Relaxed point defects in Sr2Si5N8 (Cc)

Each is one defect in a periodic cell, named by the atoms that it adds and removes. Nearby atoms may have rearranged, and its site needn't be the most stable one. Unless it was free, the lattice is the bulk crystal's, which may come from another functional.

One interstitial N atom (N49Si30Sr12, charge +1), loosely relaxed in r2SCAN:
91
Lattice="-3.7224 0 9.0213 -7.2899 -8.5483 0.0351 7.2899 -8.5483 -0.0351" pbc="T T T"
Si 3.526 -11.366 0.519
Si -3.747 -8.529 0.586
Si 3.504 -5.668 0.564
Si -2.654 -11.418 1.127
Si 4.604 -8.564 1.093
Si -2.579 -5.69 1.117
N 3.654 -9.942 1.532
N -3.628 -12.789 1.578
N -3.557 -9.965 1.58
N -3.427 -7.144 1.598
N 3.731 -7.107 1.575
N -3.528 -4.255 1.569
Sr 0.96 -12.596 1.776
N -1.204 -11.39 1.948
N 6.066 -8.573 1.941
Sr 0.893 -7.11 1.888
N -1.13 -5.638 1.935
Sr -6.37 -9.923 1.98
N -5.937 -6.416 2.22
N 0.11 -14.908 2.397
N 0.886 -9.624 2.379
N 0.884 -3.824 2.449
Si 2.502 -9.805 2.844
Si -4.784 -12.625 2.879
Si -4.457 -6.979 2.935
Si -0.491 -10.366 3.142
Si -0.479 -4.622 3.161
Si -0.779 -16.128 3.271
Si -3.347 -9.805 3.322
Si 3.77 -6.953 3.326
Si -3.364 -4.051 3.307
N 2.761 -5.599 3.748
N 2.829 -11.311 3.76
N -4.403 -8.469 3.82
N -4.157 -11.296 3.897
N -1.778 -9.47 3.856
N 3.031 -8.468 3.888
N -4.091 -5.608 3.933
N -1.8 -3.746 3.866
N -2.007 -15.32 4.074
Sr -1.915 -12.812 4.377
N 0.117 -11.405 4.372
N -7.124 -8.479 4.352
N 0.091 -5.662 4.406
Sr -1.844 -7.091 4.528
Sr -1.967 -1.38 4.534
Si 1.64 -11.43 5.046
Si -5.625 -8.548 5.085
Si 1.617 -5.702 5.064
Si -4.498 -11.37 5.629
Si 2.757 -8.527 5.634
Si -4.473 -5.671 5.672
N -5.519 -10.005 6.044
N 1.773 -7.147 6.049
N -5.405 -12.822 6.092
N 1.895 -10.003 6.073
N -5.378 -7.135 6.093
N -5.482 -4.315 6.057
N -3.027 -11.366 6.428
Sr -0.912 -10.011 6.406
N 4.209 -8.507 6.487
Sr -8.23 -7.144 6.516
N -3.025 -5.665 6.503
Sr -0.921 -4.281 6.453
N -0.959 -13.206 6.915
N -8.285 -10.308 7.008
N -0.987 -7.515 6.966
Si -6.637 -10.141 7.386
Si 0.638 -7.294 7.37
Si -6.619 -4.452 7.378
Si -2.336 -12.409 7.619
Si -2.35 -6.722 7.696
Si -2.364 -0.983 7.721
Si -5.252 -12.996 7.83
Si 2.051 -10.164 7.815
Si -5.24 -7.316 7.836
N -3.658 -13.263 8.347
N 0.998 -11.497 8.271
N -6.318 -8.64 8.295
N 0.968 -5.782 8.288
N -6.057 -11.493 8.403
N 1.24 -8.644 8.387
N -3.669 -7.603 8.39
N -6.029 -5.798 8.4
N -3.665 -1.864 8.439
Sr -3.851 -15.675 8.81
N -1.706 -11.346 8.824
Sr -3.794 -10.012 8.897
N -1.745 -5.69 8.923
N -9.03 -8.457 8.984
Sr -3.761 -4.292 8.951

One interstitial N atom (N49Si30Sr12, charge +3), loosely relaxed in r2SCAN:
91
Lattice="-3.7224 0 9.0213 -7.2899 -8.5483 0.0351 7.2899 -8.5483 -0.0351" pbc="T T T"
N 2.05 -11.191 0.182
Si -3.795 -8.526 0.557
Si 3.51 -5.695 0.551
Si 3.77 -11.391 0.699
N 1.173 -10.547 0.926
Si -2.683 -11.435 1.091
Si 4.753 -8.524 1.096
Si -2.601 -5.764 1.151
N -3.621 -12.811 1.562
N -3.536 -9.964 1.56
N 3.933 -9.986 1.641
N -3.602 -7.114 1.571
N 3.767 -7.14 1.553
N -3.505 -4.292 1.626
N -1.198 -11.472 1.896
Sr -6.345 -9.957 1.915
N 6.21 -8.493 1.872
Sr 0.931 -7.161 1.855
N -1.135 -5.735 1.945
Sr 0.88 -12.944 2.025
N 1.251 -9.971 2.112
N 0.919 -3.888 2.447
N -6.347 -6.767 2.491
Si -4.748 -12.661 2.879
Si 2.851 -9.883 2.942
Si -4.726 -6.974 2.901
Si -0.589 -10.476 3.08
Si -0.446 -16.07 3.161
Si -0.43 -4.705 3.154
Si -3.373 -9.777 3.291
Si 3.929 -6.921 3.283
Si -3.313 -4.147 3.391
N -1.745 -9.464 3.784
N -4.416 -8.474 3.828
N 2.869 -5.617 3.774
N -1.779 -15.196 3.869
N -4.111 -11.31 3.903
N 2.961 -11.339 3.862
N 3.076 -8.462 3.871
N -4.163 -5.61 3.924
N -1.739 -3.844 3.884
N 0.218 -11.358 4.257
Sr -1.923 -12.805 4.448
N -7.157 -8.56 4.429
Sr -1.922 -7.051 4.449
N 0.157 -5.765 4.368
Sr -1.828 -1.424 4.497
Si 1.671 -5.754 5.048
Si 1.693 -11.423 5.071
Si -5.636 -8.579 5.088
Si -4.508 -11.392 5.61
Si 2.784 -8.535 5.634
Si -4.511 -5.683 5.661
N -5.34 -12.866 6.091
N -5.518 -10.041 6.064
N 1.871 -9.999 6.071
N 1.802 -7.175 6.051
N -5.41 -7.136 6.086
N -5.556 -4.321 6.068
Sr -0.853 -9.946 6.286
N 4.248 -8.53 6.426
Sr -0.922 -4.348 6.415
N -3.019 -11.312 6.47
Sr -8.224 -7.141 6.457
N -3.058 -5.664 6.492
N -8.339 -10.4 6.944
N -0.992 -7.522 6.943
N -1.002 -13.087 7.099
Si -6.739 -10.169 7.339
Si 0.649 -7.307 7.358
Si -6.626 -4.435 7.439
Si -2.433 -12.397 7.646
Si -2.368 -6.728 7.675
Si -2.379 -1.032 7.663
Si -5.283 -13.01 7.839
Si 2.057 -10.147 7.812
Si -5.292 -7.273 7.82
N -6.373 -8.632 8.243
N 0.971 -11.474 8.301
N 0.972 -5.799 8.274
N -6.133 -11.519 8.37
Sr -4.107 -9.941 8.363
N 1.249 -8.652 8.379
N -3.715 -7.57 8.389
N -6.061 -5.787 8.422
N -3.675 -1.91 8.389
N -3.683 -13.189 8.452
Sr -3.758 -15.697 8.914
N -9.04 -8.542 8.913
N -1.746 -5.741 8.93
Sr -3.738 -4.322 8.957

One interstitial N atom (N49Si30Sr12, charge -1), loosely relaxed in r2SCAN:
91
Lattice="-3.7224 0 9.0213 -7.2899 -8.5483 0.0351 7.2899 -8.5483 -0.0351" pbc="T T T"
Sr -0.077 -4.261 0.044
Si 3.5 -11.388 0.545
Si -3.776 -8.536 0.529
Si 3.535 -5.684 0.5
Si -2.591 -11.416 1.097
Si 4.631 -8.579 1.06
Si -2.674 -5.739 1.14
N -3.528 -9.97 1.548
N 3.653 -9.951 1.516
N -3.656 -7.116 1.544
N 3.727 -7.125 1.502
N -3.447 -12.855 1.557
N -3.58 -4.279 1.592
Sr -6.286 -9.879 1.84
Sr 0.877 -12.827 1.866
N -1.135 -11.349 1.915
N 6.087 -8.561 1.877
Sr 0.921 -6.968 1.932
N -1.252 -5.739 2.021
N 1.216 -3.826 2.054
N -6.432 -6.788 2.345
N 0.867 -9.496 2.436
N 0.012 -3.252 2.746
Si -4.607 -12.633 2.832
Si 2.493 -9.774 2.816
Si -4.827 -6.987 2.837
Si -0.505 -16.07 3.098
Si -0.492 -10.318 3.14
Si 3.922 -6.935 3.246
Si -3.382 -9.773 3.294
Si -0.775 -4.632 3.27
Si -3.569 -4.149 3.351
N 2.716 -11.316 3.695
N 2.867 -5.609 3.743
N -1.789 -15.144 3.79
N -1.815 -9.448 3.842
N -4.489 -8.48 3.766
N 3.143 -8.456 3.823
N -4.105 -11.307 3.904
N -4.352 -5.65 3.886
N -2.119 -4.035 4.145
Sr -1.77 -1.551 4.19
N 0.122 -5.656 4.329
Sr -1.908 -12.769 4.449
N 0.068 -11.367 4.385
N -7.188 -8.5 4.402
Sr -1.977 -7.044 4.441
Si 1.599 -11.42 5.033
Si 1.642 -5.707 5.001
Si -5.666 -8.584 5.063
Si -4.483 -11.382 5.627
Si 2.809 -8.541 5.552
Si -4.552 -5.704 5.643
N -5.481 -10.016 6.036
N 1.886 -9.993 6.024
N 1.787 -7.173 5.972
N -5.533 -4.317 6.05
N -5.375 -12.846 6.064
N -5.419 -7.17 6.103
N 4.274 -8.539 6.348
Sr -0.937 -9.996 6.407
Sr -8.219 -7.177 6.385
N -3.037 -11.378 6.479
N -3.093 -5.726 6.459
Sr -0.98 -4.327 6.451
N -0.979 -13.221 6.945
N -8.234 -10.381 6.923
N -0.99 -7.508 6.915
Si 0.654 -7.316 7.303
Si -6.612 -10.17 7.359
Si -6.635 -4.467 7.397
Si -2.327 -1.033 7.574
Si -2.351 -12.433 7.666
Si -2.364 -6.713 7.663
Si -5.234 -13.036 7.798
Si 2.046 -10.175 7.764
Si -5.237 -7.325 7.84
N 0.988 -5.816 8.222
N 0.97 -11.498 8.274
N -6.281 -8.672 8.3
N 1.23 -8.669 8.336
N -3.651 -1.886 8.3
N -3.66 -13.334 8.359
N -6.01 -11.513 8.379
N -3.659 -7.592 8.407
N -6.042 -5.812 8.422
N -8.991 -8.512 8.81
N -1.712 -5.644 8.837
Sr -3.791 -15.772 8.873
N -1.752 -11.399 8.901
Sr -3.764 -9.997 8.947

One interstitial N atom (N49Si30Sr12, charge -3), loosely relaxed in r2SCAN:
91
Lattice="-3.7224 0 9.0213 -7.2899 -8.5483 0.0351 7.2899 -8.5483 -0.0351" pbc="T T T"
Si 3.78 -11.301 0.52
Si -3.811 -8.536 0.561
Si 3.516 -5.68 0.573
N -1.757 -2.078 0.788
Si 4.878 -8.953 1.049
Si -2.636 -11.397 1.143
Si -2.638 -5.727 1.127
N 3.414 -9.792 1.495
N -3.656 -7.09 1.522
N -3.647 -12.743 1.557
N -3.54 -9.944 1.581
N 3.75 -7.048 1.563
N -3.501 -4.269 1.573
Sr -6.615 -10.058 1.7
Sr 1.025 -12.694 1.895
N 6.198 -8.348 1.895
Sr 1.014 -7.061 1.902
N -1.18 -11.399 1.973
N -1.186 -5.764 1.995
N 0.89 -3.92 2.442
N 0.795 -9.521 2.516
N -6.368 -6.606 2.522
Si -4.766 -12.631 2.893
Si 2.449 -9.735 2.862
Si -4.748 -6.919 2.874
Si -0.447 -15.978 3.172
Si -0.532 -10.364 3.208
Si -0.491 -4.68 3.173
Si -3.418 -9.771 3.318
Si 3.921 -6.925 3.253
Si -3.365 -4.065 3.303
N 2.802 -11.311 3.727
N -4.448 -8.43 3.782
N 2.852 -5.576 3.793
N -1.803 -15.19 3.927
N -4.17 -11.29 3.917
N -1.854 -9.498 3.895
N 3.088 -8.417 3.885
N -4.082 -5.619 3.888
N -1.794 -3.779 3.888
Sr -1.932 -1.321 4.332
N 0.094 -11.402 4.42
N -7.147 -8.533 4.404
N 0.123 -5.687 4.428
Sr -1.922 -12.789 4.462
Sr -1.881 -7.092 4.456
Si 1.646 -11.417 5.069
Si -5.623 -8.575 5.062
Si 1.665 -5.709 5.073
Si 2.786 -8.549 5.632
Si -4.472 -5.705 5.613
Si -4.451 -11.369 5.661
N -5.544 -4.414 5.948
N -5.379 -12.811 6.111
N -5.42 -9.984 6.073
N 1.933 -10.008 6.059
N -5.352 -7.17 6.09
N 1.827 -7.135 6.057
N 4.286 -8.504 6.392
Sr -8.186 -7.24 6.416
N -2.994 -11.39 6.483
Sr -0.836 -10.011 6.499
N -3.026 -5.7 6.46
Sr -0.96 -4.256 6.453
N -1.067 -13.393 6.91
N -8.164 -10.29 6.861
N -0.949 -7.499 6.961
Si -6.708 -4.541 7.264
Si -6.57 -10.127 7.375
Si 0.694 -7.296 7.385
Si -2.302 -1.064 7.553
Si -2.301 -12.441 7.695
Si -2.322 -6.713 7.675
Si -5.221 -7.326 7.836
Si -5.243 -12.99 7.853
N 0.787 -11.557 7.886
Si 2.081 -10.315 7.975
N -3.488 -2.13 8.072
N -6.306 -8.634 8.316
N 1.33 -8.627 8.316
N 0.968 -5.748 8.272
N -3.671 -13.246 8.424
N -6.02 -11.464 8.422
N -3.637 -7.612 8.384
N -6.029 -5.818 8.393
Sr -3.777 -15.679 8.923
N -1.625 -11.426 8.899
N -9.052 -8.597 8.891
N -1.737 -5.642 8.881
Sr -3.685 -10.049 8.99
Sr -3.862 -4.355 8.966

One interstitial N atom (N49Si30Sr12, charge +2, atomic moments summing to 0.7 μB), loosely relaxed in r2SCAN:
91
Lattice="-3.7224 0 9.0213 -7.2899 -8.5483 0.0351 7.2899 -8.5483 -0.0351" pbc="T T T"
N 2.027 -11.24 0.107
Si 3.507 -5.693 0.549
Si -3.784 -8.527 0.561
Si 3.691 -11.387 0.664
N 1.084 -10.494 0.874
Si -2.652 -11.443 1.112
Si 4.727 -8.54 1.103
Si -2.603 -5.752 1.157
N -3.634 -12.807 1.549
N -3.505 -9.959 1.559
N 3.872 -9.981 1.626
N -3.601 -7.111 1.572
N 3.757 -7.138 1.554
N -3.498 -4.287 1.626
Sr 0.922 -7.209 1.826
Sr -6.332 -9.943 1.93
N 6.193 -8.506 1.878
N -1.131 -5.74 1.948
Sr 0.911 -12.894 1.961
N -1.228 -11.543 1.997
N 1.162 -9.982 2.197
N -6.356 -6.753 2.492
N 0.919 -3.879 2.454
Si -4.744 -12.659 2.878
Si 2.769 -9.888 2.926
Si -4.731 -6.966 2.898
Si -0.514 -10.483 3.089
Si -0.454 -16.069 3.16
Si -0.43 -4.705 3.154
Si -3.332 -9.777 3.292
Si 3.915 -6.932 3.288
Si -3.315 -4.133 3.381
N -1.706 -9.454 3.773
N -4.407 -8.477 3.821
N 2.866 -5.616 3.773
N -1.792 -15.211 3.873
N -4.1 -11.308 3.895
N 2.959 -11.339 3.877
N 3.068 -8.466 3.875
N -4.153 -5.612 3.922
N -1.737 -3.834 3.881
N 0.197 -11.378 4.339
Sr -1.911 -12.801 4.439
N -7.159 -8.563 4.425
Sr -1.908 -7.047 4.438
N 0.157 -5.759 4.374
Sr -1.844 -1.408 4.477
Si 1.673 -5.754 5.05
Si 1.695 -11.438 5.086
Si -5.634 -8.584 5.079
Si -4.496 -11.4 5.604
Si 2.786 -8.537 5.634
Si -4.497 -5.683 5.655
N -5.344 -12.866 6.091
N -5.524 -10.048 6.05
N 1.887 -10.001 6.081
N 1.804 -7.174 6.056
N -5.404 -7.139 6.081
N -5.528 -4.33 6.09
Sr -0.844 -9.971 6.309
N 4.251 -8.53 6.431
Sr -0.908 -4.349 6.403
N -3.019 -11.326 6.467
Sr -8.232 -7.136 6.452
N -3.037 -5.666 6.475
N -8.336 -10.404 6.947
N -0.988 -7.525 6.943
N -0.993 -13.096 7.094
Si -6.731 -10.172 7.341
Si 0.65 -7.308 7.363
Si -6.623 -4.432 7.442
Si -2.399 -12.362 7.702
Si -2.361 -6.721 7.666
Si -2.372 -1.03 7.669
Si -5.269 -13.009 7.841
Si 2.056 -10.153 7.822
Si -5.298 -7.261 7.819
N -6.369 -8.629 8.237
N 0.982 -11.479 8.308
Sr -4.064 -9.88 8.258
N 0.973 -5.797 8.275
N -3.679 -13.204 8.442
N -6.1 -11.505 8.382
N 1.249 -8.652 8.384
N -3.721 -7.531 8.382
N -6.065 -5.787 8.427
N -3.669 -1.908 8.397
Sr -3.757 -15.701 8.924
N -9.033 -8.541 8.919
N -1.747 -5.74 8.926
Sr -3.744 -4.335 8.964

One interstitial N atom (N49Si30Sr12, charge -2, atomic moments summing to 0.7 μB), loosely relaxed in r2SCAN:
91
Lattice="-3.7224 0 9.0213 -7.2899 -8.5483 0.0351 7.2899 -8.5483 -0.0351" pbc="T T T"
Si 3.514 -5.648 0.544
Si 3.763 -11.307 0.557
Si -3.794 -8.537 0.56
N -1.725 -2.327 0.782
Si -2.624 -11.401 1.142
Si 4.646 -8.572 1.085
Si -2.641 -5.723 1.131
N 3.49 -9.788 1.514
N -3.638 -7.1 1.535
N -3.631 -12.759 1.561
N -3.544 -9.957 1.578
N 3.77 -7.053 1.554
N -3.543 -4.286 1.59
Sr -6.562 -10.058 1.691
Sr 1.009 -12.729 1.899
N 6.116 -8.477 1.899
Sr 0.974 -7.058 1.902
N -1.172 -11.403 1.978
N -1.18 -5.748 1.977
N 0.901 -3.914 2.444
N 0.821 -9.525 2.494
N -6.389 -6.684 2.458
Si -4.758 -12.628 2.895
Si 2.464 -9.742 2.863
Si -4.763 -6.942 2.861
Si -0.462 -16.038 3.14
Si -0.516 -10.356 3.2
Si -0.49 -4.675 3.162
Si -3.407 -9.773 3.317
Si 3.92 -6.913 3.293
Si -3.383 -4.081 3.314
N 2.813 -11.297 3.743
N -4.452 -8.442 3.782
N 2.853 -5.586 3.781
N -1.785 -15.179 3.875
N -4.149 -11.299 3.919
N -1.839 -9.488 3.884
N 3.092 -8.41 3.881
N -4.135 -5.622 3.886
N -1.806 -3.803 3.89
Sr -1.934 -1.347 4.328
N 0.109 -11.381 4.426
N -7.155 -8.554 4.388
Sr -1.902 -7.078 4.435
N 0.13 -5.695 4.41
Sr -1.903 -12.774 4.468
Si 1.654 -11.402 5.087
Si -5.63 -8.586 5.058
Si 1.664 -5.712 5.069
Si 2.797 -8.541 5.634
Si -4.487 -5.707 5.616
Si -4.446 -11.37 5.662
N -5.531 -4.392 5.977
N -5.367 -12.821 6.106
N -5.427 -9.994 6.067
N 1.929 -9.985 6.088
N -5.372 -7.17 6.088
N 1.832 -7.136 6.061
N 4.302 -8.493 6.377
Sr -8.176 -7.221 6.403
Sr -0.952 -4.268 6.42
N -2.996 -11.381 6.501
Sr -0.845 -10.009 6.494
N -3.033 -5.7 6.453
N -1.043 -13.356 6.916
N -8.169 -10.31 6.871
N -0.95 -7.494 6.946
Si -6.688 -4.532 7.291
Si -6.571 -10.137 7.374
Si 0.686 -7.29 7.367
Si -2.287 -1.043 7.551
Si -2.292 -12.43 7.709
Si -2.329 -6.718 7.662
Si -5.227 -12.994 7.85
Si -5.224 -7.331 7.834
N 0.814 -11.538 7.944
Si 2.081 -10.264 7.99
N -3.501 -2.057 8.119
N -6.293 -8.646 8.319
N 0.975 -5.755 8.271
N -3.657 -13.26 8.424
N -6.013 -11.475 8.421
N 1.281 -8.613 8.37
N -3.637 -7.612 8.377
N -6.031 -5.817 8.396
Sr -3.75 -15.695 8.908
N -1.626 -11.41 8.922
N -9.026 -8.572 8.875
N -1.736 -5.663 8.884
Sr -3.838 -4.359 8.932
Sr -3.697 -10.048 8.985

One interstitial Sr atom (N48Si30Sr13, charge +2), loosely relaxed in r2SCAN:
91
Lattice="-3.7224 0 9.0213 -7.2899 -8.5483 0.0351 7.2899 -8.5483 -0.0351" pbc="T T T"
Si 3.383 -11.347 0.492
Si 3.506 -5.648 0.53
Si -3.743 -8.49 0.575
Si -2.626 -11.41 1.133
Si 4.612 -8.509 1.08
Si -2.616 -5.688 1.111
N -3.661 -12.755 1.543
N 3.646 -9.926 1.499
N -3.466 -9.911 1.593
N -3.597 -7.05 1.573
N 3.764 -7.071 1.555
N -3.497 -4.19 1.579
Sr -1.293 -2.59 1.623
Sr 0.895 -12.826 1.883
N 6.085 -8.629 1.932
Sr 0.932 -7.111 1.857
N -1.118 -5.594 1.864
N -1.173 -11.427 1.967
Sr -6.045 -9.757 2.093
N 0.91 -9.589 2.429
N -6.393 -6.788 2.46
N 0.867 -3.784 2.5
Si -4.769 -12.609 2.884
Si 2.532 -9.782 2.867
Si -4.754 -6.929 2.886
Si -0.49 -16.1 3.164
Si -0.452 -10.386 3.153
Si -0.437 -4.725 3.192
Si -3.313 -9.764 3.341
Si 3.911 -6.915 3.3
Si -3.403 -4.078 3.352
N 2.868 -11.285 3.789
N -4.418 -8.442 3.813
N 2.835 -5.585 3.75
N -1.784 -3.786 3.843
N -1.79 -15.207 3.867
N -4.167 -11.258 3.887
N -1.744 -9.487 3.885
N 3.143 -8.439 3.882
N -4.187 -5.576 3.9
Sr -1.918 -12.77 4.415
N 0.147 -11.448 4.367
N -7.16 -8.608 4.404
Sr -1.921 -7.09 4.444
N 0.135 -5.771 4.377
Sr -1.941 -1.353 4.657
Si 1.668 -5.727 5.049
Si 1.659 -11.423 5.053
Si -5.637 -8.572 5.095
Si -4.513 -11.368 5.629
Si 2.797 -8.508 5.621
Si -4.499 -5.677 5.641
N 1.883 -9.972 6.042
N 1.824 -7.142 6.049
N -5.422 -12.829 6.071
N -5.495 -10.003 6.084
N -5.414 -7.124 6.074
N -5.445 -4.283 6.115
N -3.046 -11.4 6.429
Sr -0.945 -10.025 6.371
N -3.021 -5.707 6.444
Sr -0.867 -4.346 6.425
N 4.23 -8.54 6.503
Sr -8.223 -7.131 6.474
N -0.972 -13.196 6.937
N -0.961 -7.534 6.899
N -8.287 -10.396 7.043
Si 0.658 -7.29 7.34
Si -6.637 -10.16 7.403
Si -6.639 -4.447 7.387
Si -2.381 -12.441 7.627
Si -2.325 -6.778 7.637
Si -2.357 -1.035 7.738
Si -5.247 -13.018 7.817
Si 2.021 -10.13 7.759
Si -5.249 -7.317 7.811
N -3.671 -13.342 8.337
N 0.941 -11.459 8.29
N -6.326 -8.624 8.285
N -3.668 -7.609 8.348
N 0.955 -5.777 8.257
N -6.024 -11.498 8.413
N 1.247 -8.625 8.374
N -6.039 -5.794 8.395
N -3.713 -1.904 8.441
Sr -3.703 -4.431 8.64
Sr -3.79 -15.732 8.928
N -1.834 -11.394 8.875
Sr -3.821 -10.021 8.929
N -1.733 -5.736 8.875
N -9.019 -8.535 8.977

One interstitial Sr atom (N48Si30Sr13, charge +1, atomic moments summing to 0.4 μB), loosely relaxed in r2SCAN:
91
Lattice="-3.7224 0 9.0213 -7.2899 -8.5483 0.0351 7.2899 -8.5483 -0.0351" pbc="T T T"
Si 3.376 -11.359 0.502
Si 3.518 -5.673 0.532
Si -3.738 -8.493 0.574
Si -2.618 -11.415 1.135
Si 4.659 -8.576 1.054
Si -2.625 -5.689 1.113
N -3.643 -12.768 1.535
N 3.613 -9.935 1.503
N 3.791 -7.106 1.54
N -3.468 -9.918 1.59
N -3.593 -7.061 1.579
N -3.533 -4.214 1.594
Sr -1.307 -2.621 1.579
Sr 0.902 -12.825 1.905
N 6.113 -8.614 1.945
Sr 0.941 -7.094 1.871
N -1.128 -5.6 1.868
N -1.172 -11.423 1.982
Sr -6.07 -9.761 2.058
N 0.893 -9.573 2.444
N -6.387 -6.78 2.464
N 0.885 -3.79 2.478
Si -4.758 -12.613 2.872
Si 2.519 -9.78 2.871
Si -4.751 -6.928 2.889
Si -0.486 -16.094 3.17
Si -0.46 -10.376 3.171
Si -0.447 -4.694 3.176
Si -3.32 -9.765 3.34
Si 3.923 -6.93 3.283
Si -3.416 -4.072 3.367
N 2.85 -5.59 3.734
N 2.848 -11.281 3.802
N -4.421 -8.443 3.811
N -1.787 -15.201 3.875
N -4.154 -11.266 3.885
N -1.758 -9.483 3.895
N 3.139 -8.442 3.89
N -4.192 -5.58 3.908
N -1.806 -3.806 3.881
Sr -1.918 -12.777 4.428
N 0.143 -11.424 4.395
N -7.15 -8.587 4.421
Sr -1.92 -7.076 4.429
N 0.144 -5.753 4.354
Sr -1.938 -1.345 4.605
Si 1.676 -5.719 5.027
Si 1.658 -11.405 5.091
Si -5.627 -8.57 5.1
Si -4.501 -11.368 5.625
Si 2.794 -8.52 5.638
Si -4.504 -5.677 5.644
N 1.828 -7.131 6.026
N -5.42 -12.822 6.06
N -5.477 -10.001 6.082
N 1.893 -9.978 6.106
N -5.408 -7.127 6.084
N -5.462 -4.296 6.115
N -3.042 -11.399 6.437
Sr -0.928 -10.009 6.404
N -3.024 -5.701 6.441
Sr -0.884 -4.32 6.398
N 4.249 -8.539 6.485
Sr -8.22 -7.146 6.472
N -0.993 -13.222 6.931
N -0.971 -7.512 6.87
N -8.262 -10.376 7.018
Si 0.649 -7.257 7.307
Si -6.621 -10.155 7.398
Si -6.66 -4.459 7.385
Si -2.39 -12.455 7.63
Si -2.326 -6.77 7.63
Si -2.347 -1.041 7.72
Si -5.252 -13.012 7.807
Si -5.245 -7.318 7.82
Si 2.001 -10.111 7.874
N 0.939 -5.754 8.233
N -3.683 -13.348 8.338
N 0.9 -11.484 8.276
N -6.311 -8.63 8.294
N 1.229 -8.563 8.337
N -3.662 -7.607 8.349
N -6.01 -11.488 8.415
N -6.049 -5.803 8.398
N -3.677 -1.919 8.423
Sr -3.702 -4.426 8.634
Sr -3.804 -15.74 8.93
N -1.846 -11.418 8.886
Sr -3.815 -10.012 8.95
N -1.727 -5.744 8.879
N -9.005 -8.528 8.956

One interstitial Si atom (N48Si31Sr12, charge +4), loosely relaxed in r2SCAN:
91
Lattice="-3.7224 0 9.0213 -7.2899 -8.5483 0.0351 7.2899 -8.5483 -0.0351" pbc="T T T"
N 1.778 -11.744 0.157
Si -3.75 -8.521 0.535
Si 3.522 -5.654 0.521
Si 3.466 -11.417 0.615
Si 0.383 -12.502 0.887
Si -2.588 -11.443 1.034
Si 4.601 -8.56 1.039
Si -2.592 -5.7 1.117
N 3.559 -9.903 1.427
N -3.359 -9.965 1.517
N -3.605 -7.069 1.489
N 3.772 -7.081 1.512
N -3.556 -12.76 1.569
N -3.42 -4.234 1.584
N -0.869 -11.614 1.722
Sr -6.388 -9.989 1.893
N 6.065 -8.632 1.874
Sr 0.972 -7.051 1.873
N -1.15 -5.754 1.951
N -6.419 -6.672 2.341
N 0.914 -9.539 2.394
N 0.894 -3.893 2.375
Si -4.784 -12.622 2.84
Si 2.542 -9.749 2.834
Si -4.735 -6.893 2.77
Si -0.551 -16.112 3.023
Si -0.335 -10.429 3.1
Si -0.477 -4.673 3.125
Si 3.923 -6.887 3.243
Si -3.374 -9.781 3.255
Si -3.366 -4.04 3.307
N -4.425 -8.425 3.706
N 2.869 -5.56 3.739
N -1.757 -15.085 3.756
N 2.922 -11.22 3.783
N -1.759 -9.694 3.751
N 3.154 -8.399 3.849
N -4.221 -11.245 3.879
N -4.211 -5.56 3.879
N -1.779 -3.79 3.85
Sr 0.424 -13.828 4.259
N -7.136 -8.444 4.342
Sr -1.865 -7.102 4.336
Sr -2.163 -12.617 4.368
N 0.197 -11.424 4.38
N 0.143 -5.703 4.356
Sr -1.896 -1.378 4.427
Si -5.609 -8.508 5.016
Si 1.665 -5.714 5.006
Si 1.753 -11.326 5.062
Si -4.53 -11.307 5.626
Si 2.816 -8.476 5.596
Si -4.37 -5.632 5.649
N -5.351 -12.81 6.047
N -5.477 -9.927 6.039
N 1.873 -9.913 6.045
N 1.843 -7.105 6.036
N -5.402 -7.038 6.02
N -5.417 -4.245 6.097
Sr -0.861 -9.94 6.25
Sr -0.924 -4.264 6.316
N -2.922 -5.658 6.398
N -3.048 -11.325 6.508
N 4.254 -8.521 6.453
Sr -8.244 -7.253 6.558
N -0.979 -13.2 6.849
N -8.263 -10.328 6.931
N -0.964 -7.528 6.908
Si -6.644 -10.091 7.335
Si 0.661 -7.284 7.315
Si -6.625 -4.404 7.392
Si -2.338 -12.454 7.568
Si -2.294 -6.684 7.63
Si -5.366 -12.991 7.748
Si -2.374 -1.068 7.663
Si 1.99 -10.128 7.789
Si -5.257 -7.229 7.779
N 0.759 -11.396 8.2
N -6.318 -8.578 8.236
N 0.959 -5.763 8.233
N -6 -11.452 8.345
N 1.252 -8.606 8.349
N -3.675 -7.483 8.308
N -3.754 -13.239 8.401
N -6.042 -5.736 8.385
N -3.725 -1.918 8.357
Sr -3.75 -9.794 8.74
Sr -3.8 -15.788 8.89
N -1.714 -5.652 8.872
Sr -3.752 -4.338 8.935
N -9.03 -8.613 8.959
